Relaxed crystal structures

Lu16O23 (P1), relaxed in r2SCAN:
{"group": "P1", "cell": {"a": 8.977, "b": 8.971, "c": 8.98, "alpha": 70.47, "beta": 70.45, "gamma": 109.39}, "sites": [["Lu", "1a", 0, 0, 0], ["Lu", "1a", -0.0005, 0.5, 0.4981], ["Lu", "1a", 0.4954, -0.0004, 0.4985], ["Lu", "1a", 0.5027, 0.5026, -0.0037], ["Lu", "1a", 0.533, 0.2819, 0.7488], ["Lu", "1a", 0.4669, 0.717, 0.2502], ["Lu", "1a", 0.971, 0.2217, 0.2453], ["Lu", "1a", 0.0304, 0.7826, 0.7491], ["Lu", "1a", 0.2482, 0.9667, 0.2816], ["Lu", "1a", 0.7507, 0.0323, 0.7216], ["Lu", "1a", 0.7498, 0.5326, 0.2164], ["Lu", "1a", 0.2518, 0.4689, 0.7793], ["Lu", "1a", 0.2843, 0.7512, 0.964], ["Lu", "1a", 0.7168, 0.2493, 0.0325], ["Lu", "1a", 0.2163, 0.2499, 0.5319], ["Lu", "1a", 0.7813, 0.7483, 0.4677], ["O", "1a", 0.2712, 0.0436, 0.4869], ["O", "1a", 0.5325, 0.5409, 0.7266], ["O", "1a", 0.4676, 0.4553, 0.2702], ["O", "1a", 0.9694, 0.2414, 0.9855], ["O", "1a", 0.0324, 0.7607, 0.0108], ["O", "1a", 0.7725, 0.2619, 0.7708], ["O", "1a", 0.2269, 0.7395, 0.2265], ["O", "1a", 0.7714, 0.5309, 0.9564], ["O", "1a", 0.2308, 0.4695, 0.0409], ["O", "1a", 0.9877, 0.726, 0.5426], ["O", "1a", 0.0091, 0.2703, 0.4557], ["O", "1a", 0.7286, 0.7711, 0.2383], ["O", "1a", 0.272, 0.2266, 0.7592], ["O", "1a", 0.5094, 0.968, 0.2592], ["O", "1a", 0.4926, 0.0317, 0.7338], ["O", "1a", 0.2378, 0.5105, 0.5311], ["O", "1a", 0.7607, 0.4877, 0.4665], ["O", "1a", 0.2575, 0.7281, 0.7267], ["O", "1a", 0.7388, 0.2679, 0.2744], ["O", "1a", 0.9566, 0.9894, 0.7735], ["O", "1a", 0.0396, 0.0114, 0.23], ["O", "1a", 0.5438, 0.7723, 0.9691], ["O", "1a", 0.4551, 0.2288, 0.0311]]}

Lu8O11 (P-1), relaxed in r2SCAN:
{"group": "P-1", "cell": {"a": 8.978, "b": 8.963, "c": 8.987, "alpha": 70.41, "beta": 70.37, "gamma": 109.29}, "sites": [["Lu", "1a", 0, 0, 0], ["Lu", "1g", 0, 0.5, 0.5], ["Lu", "1f", 0.5, 0, 0.5], ["Lu", "1e", 0.5, 0.5, 0], ["Lu", "2i", 0.5332, 0.2819, 0.7485], ["Lu", "2i", 0.9734, 0.222, 0.2465], ["Lu", "2i", 0.2473, 0.9676, 0.2773], ["Lu", "2i", 0.7483, 0.5309, 0.22], ["Lu", "2i", 0.2846, 0.7521, 0.9644], ["Lu", "2i", 0.2186, 0.2511, 0.5309], ["O", "2i", 0.5324, 0.5417, 0.728], ["O", "2i", 0.9693, 0.2415, 0.9866], ["O", "2i", 0.7731, 0.2616, 0.7728], ["O", "2i", 0.7692, 0.5291, 0.9596], ["O", "2i", 0.9903, 0.7282, 0.5429], ["O", "2i", 0.7282, 0.772, 0.2398], ["O", "2i", 0.5047, 0.9684, 0.2651], ["O", "2i", 0.238, 0.5105, 0.5324], ["O", "2i", 0.2583, 0.732, 0.7245], ["O", "2i", 0.9612, 0.9898, 0.7708], ["O", "2i", 0.5446, 0.772, 0.9703]]}

LiLu32O45N (P1), no spin, relaxed in r2SCAN:
{"group": "P1", "cell": {"a": 10.394, "b": 10.372, "c": 10.373, "alpha": 90.03, "beta": 89.92, "gamma": 89.95}, "sites": [["Lu", "1a", 0, 0, 0], ["Lu", "1a", 0.4977, 0.001, 0.0014], ["Lu", "1a", 0.0075, 0.4888, 0.0072], ["Lu", "1a", 0.0013, 0.0004, 0.4968], ["Lu", "1a", 0.5017, 0.4991, 0.0025], ["Lu", "1a", 0.5047, -0.003, 0.5053], ["Lu", "1a", 0.0025, 0.5005, 0.5012], ["Lu", "1a", 0.4998, 0.4987, 0.4987], ["Lu", "1a", 0.2812, 0.9878, 0.2515], ["Lu", "1a", 0.2178, -0.0016, 0.7481], ["Lu", "1a", 0.7195, 0.502, 0.2504], ["Lu", "1a", 0.7826, 0.4988, 0.75], ["Lu", "1a", 0.7195, -0.0022, 0.7529], ["Lu", "1a", 0.7823, -0.0009, 0.2505], ["Lu", "1a", 0.2845, 0.5026, 0.7514], ["Lu", "1a", 0.2176, 0.5034, 0.2475], ["Lu", "1a", 0.2506, 0.2815, 0.9914], ["Lu", "1a", 0.7507, 0.2166, -0.0008], ["Lu", "1a", 0.2513, 0.716, 0.5008], ["Lu", "1a", 0.7532, 0.7823, 0.501], ["Lu", "1a", 0.7492, 0.72, 0.002], ["Lu", "1a", 0.2491, 0.7817, -0.0022], ["Lu", "1a", 0.7513, 0.2822, 0.5013], ["Lu", "1a", 0.247, 0.2227, 0.51], ["Lu", "1a", 0.9928, 0.2543, 0.28], ["Lu", "1a", -0.001, 0.7477, 0.2147], ["Lu", "1a", 0.5021, 0.2504, 0.7169], ["Lu", "1a", 0.5019, 0.749, 0.7853], ["Lu", "1a", 0.0009, 0.752, 0.7172], ["Lu", "1a", -0.0003, 0.2497, 0.7825], ["Lu", "1a", 0.5027, 0.7495, 0.2845], ["Lu", "1a", 0.5093, 0.2512, 0.2193], ["Li", "1a", 0.2433, 0.2436, 0.2417], ["N", "1a", 0.1078, 0.3502, 0.1318], ["O", "1a", 0.0956, 0.1393, 0.6296], ["O", "1a", 0.4016, 0.8562, 0.13], ["O", "1a", 0.6029, 0.3594, 0.3697], ["O", "1a", 0.9036, 0.8576, 0.3691], ["O", "1a", 0.5967, 0.1411, 0.8714], ["O", "1a", 0.4047, 0.6423, 0.6306], ["O", "1a", 0.5982, 0.6411, 0.132], ["O", "1a", 0.9034, 0.3578, 0.6296], ["O", "1a", 0.0999, 0.8595, 0.8676], ["O", "1a", 0.4074, 0.3615, 0.8694], ["O", "1a", 0.0984, 0.6427, 0.3699], ["O", "1a", 0.6003, 0.8577, 0.6321], ["O", "1a", 0.8976, 0.139, 0.1305], ["O", "1a", 0.6291, 0.0962, 0.1404], ["O", "1a", 0.1322, 0.3996, 0.8531], ["O", "1a", 0.8727, 0.905, 0.6385], ["O", "1a", 0.3724, 0.6001, 0.3594], ["O", "1a", 0.3706, 0.903, 0.8579], ["O", "1a", 0.8708, 0.5971, 0.1368], ["O", "1a", 0.1366, 0.1069, 0.3521], ["O", "1a", 0.6308, 0.4024, 0.6411], ["O", "1a", 0.1322, 0.6, 0.6413], ["O", "1a", 0.6314, 0.9012, 0.3614], ["O", "1a", 0.3757, 0.398, 0.1463], ["O", "1a", 0.8706, 0.0978, 0.8594], ["O", "1a", 0.8701, 0.4059, 0.3613], ["O", "1a", 0.3714, 0.0988, 0.6391], ["O", "1a", 0.6326, 0.597, 0.8609], ["O", "1a", 0.1291, 0.9005, 0.1412], ["O", "1a", 0.1426, 0.6309, 0.0973], ["O", "1a", 0.8577, 0.1284, 0.4031], ["O", "1a", 0.638, 0.8714, 0.9066], ["O", "1a", 0.359, 0.3718, 0.6014], ["O", "1a", 0.8591, 0.3714, 0.9012], ["O", "1a", 0.1422, 0.8707, 0.5945], ["O", "1a", 0.3524, 0.1321, 0.1129], ["O", "1a", 0.6432, 0.6298, 0.404], ["O", "1a", 0.6443, 0.1285, 0.6013], ["O", "1a", 0.3613, 0.6302, 0.9045], ["O", "1a", 0.1446, 0.3709, 0.404], ["O", "1a", 0.8584, 0.8701, 0.0988], ["O", "1a", 0.3617, 0.8721, 0.4059], ["O", "1a", 0.6454, 0.3701, 0.0987], ["O", "1a", 0.8612, 0.6301, 0.601], ["O", "1a", 0.1432, 0.1271, 0.8991]]}

LiCaLu31O46 (P1), relaxed in r2SCAN:
{"group": "P1", "cell": {"a": 10.392, "b": 10.375, "c": 10.38, "alpha": 89.87, "beta": 89.86, "gamma": 89.94}, "sites": [["Lu", "1a", 0, 0, 0], ["Lu", "1a", 0.4999, 0.001, 0.002], ["Lu", "1a", 0.0075, 0.494, 0.0047], ["Lu", "1a", 0.0034, 0.0032, 0.4962], ["Lu", "1a", 0.5049, 0.5004, 0.0028], ["Lu", "1a", 0.5072, -0.0014, 0.5051], ["Lu", "1a", 0.0053, 0.5001, 0.5005], ["Lu", "1a", 0.502, 0.4997, 0.5003], ["Lu", "1a", 0.2826, 0.9888, 0.2526], ["Lu", "1a", 0.2192, -0.0003, 0.749], ["Lu", "1a", 0.7201, 0.5026, 0.2527], ["Lu", "1a", 0.7853, 0.4992, 0.7495], ["Lu", "1a", 0.7213, -0.0009, 0.7521], ["Lu", "1a", 0.7846, 0.0014, 0.2507], ["Lu", "1a", 0.2866, 0.504, 0.752], ["Lu", "1a", 0.2237, 0.5084, 0.2508], ["Lu", "1a", 0.2569, 0.2827, 0.9914], ["Lu", "1a", 0.7513, 0.2169, -0.0007], ["Lu", "1a", 0.2536, 0.7183, 0.5024], ["Lu", "1a", 0.7559, 0.7834, 0.5016], ["Lu", "1a", 0.7506, 0.7203, 0.0029], ["Lu", "1a", 0.251, 0.7827, -0.0018], ["Lu", "1a", 0.7539, 0.284, 0.5014], ["Lu", "1a", 0.2487, 0.2233, 0.5099], ["Ca", "1a", 0.9876, 0.2548, 0.2816], ["Lu", "1a", 0.0006, 0.7489, 0.2157], ["Lu", "1a", 0.504, 0.2504, 0.7166], ["Lu", "1a", 0.5041, 0.7504, 0.7855], ["Lu", "1a", 0.0039, 0.7527, 0.717], ["Lu", "1a", 0.0022, 0.2503, 0.7838], ["Lu", "1a", 0.5056, 0.7519, 0.2852], ["Lu", "1a", 0.5086, 0.2517, 0.2203], ["Li", "1a", 0.2311, 0.2471, 0.2492], ["O", "1a", 0.1158, 0.355, 0.1298], ["O", "1a", 0.0977, 0.1408, 0.6314], ["O", "1a", 0.4035, 0.8564, 0.1301], ["O", "1a", 0.6022, 0.3603, 0.3704], ["O", "1a", 0.9064, 0.8584, 0.3694], ["O", "1a", 0.5976, 0.1412, 0.8716], ["O", "1a", 0.4069, 0.6433, 0.6315], ["O", "1a", 0.6001, 0.6426, 0.1322], ["O", "1a", 0.9066, 0.3586, 0.6314], ["O", "1a", 0.1019, 0.8602, 0.8679], ["O", "1a", 0.4097, 0.3611, 0.8706], ["O", "1a", 0.1022, 0.6448, 0.3706], ["O", "1a", 0.6024, 0.8587, 0.6323], ["O", "1a", 0.8975, 0.1372, 0.1245], ["O", "1a", 0.6291, 0.0972, 0.1414], ["O", "1a", 0.1349, 0.4008, 0.8578], ["O", "1a", 0.8746, 0.9047, 0.6396], ["O", "1a", 0.3749, 0.6018, 0.3597], ["O", "1a", 0.3725, 0.9037, 0.8586], ["O", "1a", 0.8737, 0.5956, 0.1369], ["O", "1a", 0.1426, 0.1033, 0.3573], ["O", "1a", 0.633, 0.4035, 0.6422], ["O", "1a", 0.1351, 0.6006, 0.6422], ["O", "1a", 0.634, 0.9022, 0.3617], ["O", "1a", 0.3753, 0.3998, 0.1448], ["O", "1a", 0.8723, 0.0991, 0.8572], ["O", "1a", 0.8673, 0.4152, 0.3685], ["O", "1a", 0.373, 0.0993, 0.6393], ["O", "1a", 0.6355, 0.5981, 0.8609], ["O", "1a", 0.1308, 0.9005, 0.1412], ["O", "1a", 0.1444, 0.6299, 0.0978], ["O", "1a", 0.8549, 0.1267, 0.4063], ["O", "1a", 0.6406, 0.8719, 0.9067], ["O", "1a", 0.3606, 0.3728, 0.6032], ["O", "1a", 0.8627, 0.373, 0.9038], ["O", "1a", 0.1445, 0.8717, 0.5961], ["O", "1a", 0.3527, 0.1333, 0.1125], ["O", "1a", 0.6441, 0.6315, 0.4052], ["O", "1a", 0.645, 0.13, 0.6025], ["O", "1a", 0.3636, 0.6308, 0.9051], ["O", "1a", 0.153, 0.3739, 0.3989], ["O", "1a", 0.86, 0.8689, 0.0995], ["O", "1a", 0.3648, 0.8728, 0.4064], ["O", "1a", 0.6465, 0.3708, 0.0997], ["O", "1a", 0.8643, 0.6308, 0.6023], ["O", "1a", 0.1456, 0.1292, 0.902]]}

Lu8O11 (P1), relaxed in r2SCAN:
{"group": "P1", "cell": {"a": 8.989, "b": 8.969, "c": 8.977, "alpha": 70.57, "beta": 70.38, "gamma": 109.47}, "sites": [["Lu", "1a", 0, 0, 0], ["Lu", "1a", -0.0002, 0.497, 0.4997], ["Lu", "1a", 0.4941, 0, 0.4989], ["Lu", "1a", 0.5041, 0.5057, -0.0057], ["Lu", "1a", 0.534, 0.2839, 0.748], ["Lu", "1a", 0.4651, 0.7174, 0.2511], ["Lu", "1a", 0.9697, 0.2211, 0.2462], ["Lu", "1a", 0.0279, 0.7805, 0.7508], ["Lu", "1a", 0.2509, 0.9712, 0.2776], ["Lu", "1a", 0.7495, 0.0303, 0.7218], ["Lu", "1a", 0.7489, 0.5328, 0.2181], ["Lu", "1a", 0.2489, 0.4691, 0.7801], ["Lu", "1a", 0.2827, 0.7516, 0.965], ["Lu", "1a", 0.7185, 0.2517, 0.0307], ["Lu", "1a", 0.2155, 0.2483, 0.5326], ["Lu", "1a", 0.7732, 0.7491, 0.468], ["O", "1a", 0.2668, 0.0396, 0.4876], ["O", "1a", 0.5283, 0.5415, 0.7261], ["O", "1a", 0.4668, 0.455, 0.2703], ["O", "1a", 0.9682, 0.2402, 0.9874], ["O", "1a", 0.0312, 0.7606, 0.0124], ["O", "1a", 0.7708, 0.2584, 0.7718], ["O", "1a", 0.2232, 0.7393, 0.2307], ["O", "1a", 0.7705, 0.5315, 0.9606], ["O", "1a", 0.2298, 0.4697, 0.0421], ["O", "1a", 0.0085, 0.2696, 0.4566], ["O", "1a", 0.7267, 0.7717, 0.2379], ["O", "1a", 0.2718, 0.2262, 0.7596], ["O", "1a", 0.5102, 0.9706, 0.2572], ["O", "1a", 0.4917, 0.0327, 0.734], ["O", "1a", 0.2378, 0.5085, 0.5312], ["O", "1a", 0.7648, 0.4945, 0.4675], ["O", "1a", 0.2568, 0.7291, 0.7291], ["O", "1a", 0.7383, 0.2691, 0.276], ["O", "1a", 0.9561, 0.9892, 0.7747], ["O", "1a", 0.0375, 0.0087, 0.233], ["O", "1a", 0.541, 0.7725, 0.9707], ["O", "1a", 0.4562, 0.2316, 0.0293]]}

Lu8O11 (Cc), relaxed in r2SCAN:
{"group": "Cc", "cell": {"a": 14.638, "b": 10.362, "c": 10.351, "beta": 134.8}, "sites": [["Lu", "4a", 0, 0.0007, 0], ["Lu", "4a", 0.0002, 0.284, 0.7498], ["Lu", "4a", 0.2206, 0.2476, 0.2189], ["Lu", "4a", 0.2493, 0.0019, 0.5298], ["Lu", "4a", 0.2529, 0.4978, 0.9742], ["Lu", "4a", 0.2807, 0.2519, 0.7802], ["Lu", "4a", 0.4987, 0.0039, 0.9945], ["Lu", "4a", 0.4986, 0.2826, 0.7493], ["O", "4a", 0.0982, 0.1293, 0.9546], ["O", "4a", 0.1282, 0.1416, 0.5315], ["O", "4a", 0.1296, 0.3634, 0.729], ["O", "4a", 0.1396, 0.1016, 0.2692], ["O", "4a", 0.1427, 0.4003, 0.0169], ["O", "4a", 0.3563, 0.0989, 0.9841], ["O", "4a", 0.3601, 0.4041, 0.7312], ["O", "4a", 0.3674, 0.36, 0.4662], ["O", "4a", 0.3699, 0.1389, 0.2697], ["O", "4a", 0.399, 0.1326, 0.758], ["O", "4a", 0.4032, 0.3692, 0.0446]]}

Lu8O11 (Cc), relaxed in PBEsol:
{"group": "Cc", "cell": {"a": 14.575, "b": 10.319, "c": 10.306, "beta": 134.79}, "sites": [["Lu", "4a", 0, 0.0009, 0], ["Lu", "4a", 0.0002, 0.2842, 0.7498], ["Lu", "4a", 0.2209, 0.2472, 0.2191], ["Lu", "4a", 0.2492, 0.0021, 0.5294], ["Lu", "4a", 0.2532, 0.4974, 0.9748], ["Lu", "4a", 0.2805, 0.2521, 0.7799], ["Lu", "4a", 0.4986, 0.0044, 0.9939], ["Lu", "4a", 0.4982, 0.2826, 0.7491], ["O", "4a", 0.0985, 0.1291, 0.9547], ["O", "4a", 0.128, 0.1416, 0.5311], ["O", "4a", 0.1295, 0.3638, 0.7293], ["O", "4a", 0.1393, 0.1022, 0.2688], ["O", "4a", 0.1428, 0.3999, 0.0174], ["O", "4a", 0.3562, 0.0993, 0.9837], ["O", "4a", 0.3603, 0.4039, 0.7315], ["O", "4a", 0.3672, 0.3601, 0.4663], ["O", "4a", 0.37, 0.1386, 0.2695], ["O", "4a", 0.3986, 0.1326, 0.7576], ["O", "4a", 0.4031, 0.3692, 0.0445]]}

Li10Lu10O19 (C2), relaxed in r2SCAN:
{"group": "I2", "cell": {"a": 9.729, "b": 10.154, "c": 9.682, "beta": 90.35}, "sites": [["Lu", "2a", 0, 0, 0], ["Lu", "4c", 0.1986, 0.0052, 0.3983], ["Lu", "4c", 0.399, 0.0047, 0.801], ["Lu", "2b", 0, 0.757, 0.5], ["Lu", "4c", 0.0995, 0.2584, 0.1991], ["Lu", "4c", 0.2989, 0.2542, 0.5985], ["Li", "2a", 0, 0.5064, 0], ["Li", "4c", 0.2014, 0.5132, 0.4024], ["Li", "4c", 0.3993, 0.5131, 0.7989], ["Li", "2b", 0, 0.2523, 0.5], ["Li", "4c", 0.1013, 0.7459, 0.2011], ["Li", "4c", 0.2874, 0.7644, 0.6067], ["O", "2a", 0, 0.7779, 0], ["O", "4c", 0.2005, 0.2258, 0.3975], ["O", "4c", 0.1982, 0.783, 0.3966], ["O", "4c", 0.3967, 0.2273, 0.801], ["O", "4c", 0.402, 0.7829, 0.8032], ["O", "2b", 0, 0.9793, 0.5], ["O", "2b", 0, 0.5361, 0.5], ["O", "4c", 0.1001, 0.4809, 0.2009], ["O", "4c", 0.0974, 0.0377, 0.1983], ["O", "4c", 0.2992, 0.4741, 0.5973], ["O", "4c", 0.2946, 0.0323, 0.6021]]}

Li10Lu10O19 (P2), relaxed in r2SCAN:
{"group": "P2", "cell": {"a": 9.728, "b": 10.142, "c": 9.686, "beta": 90.34}, "sites": [["Lu", "1a", 0, 0, 0], ["Lu", "2e", 0.1993, 0.0025, 0.3968], ["Lu", "2e", 0.4001, 0.004, 0.7975], ["Lu", "1d", 0.5, 0.5031, 0.5], ["Lu", "2e", 0.6994, 0.5051, 0.9011], ["Lu", "2e", 0.8991, 0.5048, 0.3005], ["Lu", "1c", 0.5, 0.2555, 0], ["Lu", "2e", 0.0994, 0.2596, 0.1987], ["Lu", "2e", 0.2989, 0.2551, 0.5987], ["Lu", "1b", 0, 0.7555, 0.5], ["Lu", "2e", 0.5995, 0.7545, 0.6998], ["Lu", "2e", 0.7988, 0.7555, 0.1009], ["Li", "1a", 0, 0.5214, 0], ["Li", "2e", 0.1999, 0.5122, 0.3991], ["Li", "2e", 0.4, 0.506, 0.7993], ["Li", "1d", 0.5, 0.0066, 0.5], ["Li", "2e", 0.6888, 0.997, 0.9095], ["Li", "2e", 0.8884, 0.9987, 0.3073], ["Li", "1c", 0.5, 0.7505, 0], ["Li", "2e", 0.0996, 0.754, 0.2009], ["Li", "2e", 0.3003, 0.75, 0.6014], ["Li", "1b", 0, 0.2439, 0.5], ["Li", "2e", 0.601, 0.2482, 0.7015], ["Li", "2e", 0.8008, 0.2423, 0.0998], ["O", "1a", 0, 0.219, 0], ["O", "1a", 0, 0.7784, 0], ["O", "2e", 0.199, 0.2237, 0.3972], ["O", "2e", 0.199, 0.7807, 0.3971], ["O", "2e", 0.4006, 0.2251, 0.7991], ["O", "2e", 0.3992, 0.7823, 0.797], ["O", "1d", 0.5, 0.725, 0.5], ["O", "1d", 0.5, 0.2798, 0.5], ["O", "2e", 0.6932, 0.7277, 0.9034], ["O", "2e", 0.7003, 0.2843, 0.9012], ["O", "2e", 0.895, 0.7272, 0.3027], ["O", "2e", 0.8999, 0.2839, 0.2997], ["O", "1c", 0.5, 0.4771, 0], ["O", "1c", 0.5, 0.0302, 0], ["O", "2e", 0.0997, 0.4812, 0.1994], ["O", "2e", 0.3005, 0.4773, 0.5999], ["O", "2e", 0.2965, 0.0322, 0.5988], ["O", "1b", 0, 0.9777, 0.5], ["O", "1b", 0, 0.5344, 0.5], ["O", "2e", 0.5982, 0.9775, 0.6962], ["O", "2e", 0.6005, 0.533, 0.6999], ["O", "2e", 0.7993, 0.9779, 0.0998], ["O", "2e", 0.8001, 0.5352, 0.1002]]}

Li10Lu10O19 (P21/m), relaxed in r2SCAN:
{"group": "P2_1/m", "cell": {"a": 10.898, "b": 16.483, "c": 5.228, "beta": 90.06}, "sites": [["Lu", "2e", 0.1446, 0.25, 1.0479], ["Lu", "4f", 0.1397, 0.0508, 1.047], ["Lu", "4f", 0.1419, 0.648, 1.0468], ["Lu", "2e", 0.6446, 0.25, 0.4561], ["Lu", "4f", 0.6397, 0.0494, 0.4526], ["Lu", "4f", 0.6373, 0.6503, 0.4518], ["Li", "2e", 0.9345, 0.25, 0.3895], ["Li", "4f", 0.9296, 0.0495, 0.4041], ["Li", "4f", 0.9251, 0.6435, 0.413], ["Li", "2e", 0.4348, 0.25, 0.0996], ["Li", "4f", 0.43, 0.05, 0.096], ["Li", "4f", 0.4301, 0.6498, 0.0949], ["O", "2e", 0.7911, 0.25, 0.1775], ["O", "4f", 0.7903, 0.0491, 0.1857], ["O", "4f", 0.7884, 0.65, 0.1852], ["O", "2e", 0.2937, 0.25, 0.3148], ["O", "4f", 0.2902, 0.051, 0.3163], ["O", "4f", 0.2913, 0.6484, 0.3132], ["O", "4f", 0.9747, 0.0485, 0.7588], ["O", "4f", 0.9732, 0.65, 0.7664], ["O", "2e", 0.4767, 0.25, 0.7415], ["O", "4f", 0.4752, 0.0497, 0.7405], ["O", "4f", 0.4726, 0.6502, 0.7385]]}

Li10Lu10O19 (Imm2), relaxed in r2SCAN:
{"group": "Imm2", "cell": {"a": 4.33, "b": 21.785, "c": 10.129}, "sites": [["Lu", "2a", 0, 0, 0.004], ["Lu", "4d", 0, 0.1991, 0.0003], ["Lu", "4d", 0, 0.3992, 0.0008], ["Lu", "2b", 0, 0.5, 0.2454], ["Lu", "4d", 0, 0.1001, 0.2506], ["Lu", "4d", 0, 0.2993, 0.2487], ["Li", "2a", 0, 0, 0.4999], ["Li", "4d", 0, 0.2004, 0.4957], ["Li", "4d", 0, 0.401, 0.4878], ["Li", "2b", 0, 0.5, 0.766], ["Li", "4d", 0, 0.1057, 0.7411], ["Li", "4d", 0, 0.3008, 0.7534], ["O", "2a", 0, 0, 0.2268], ["O", "4d", 0, 0.1999, 0.2235], ["O", "4d", 0, 0.1994, 0.7767], ["O", "4d", 0, 0.3999, 0.2225], ["O", "4d", 0, 0.3999, 0.78], ["O", "2b", 0, 0.5, 0.4652], ["O", "2b", 0, 0.5, 0.0232], ["O", "4d", 0, 0.1026, 0.4735], ["O", "4d", 0, 0.0996, 0.0298], ["O", "4d", 0, 0.3004, 0.4705], ["O", "4d", 0, 0.2991, 0.026]]}
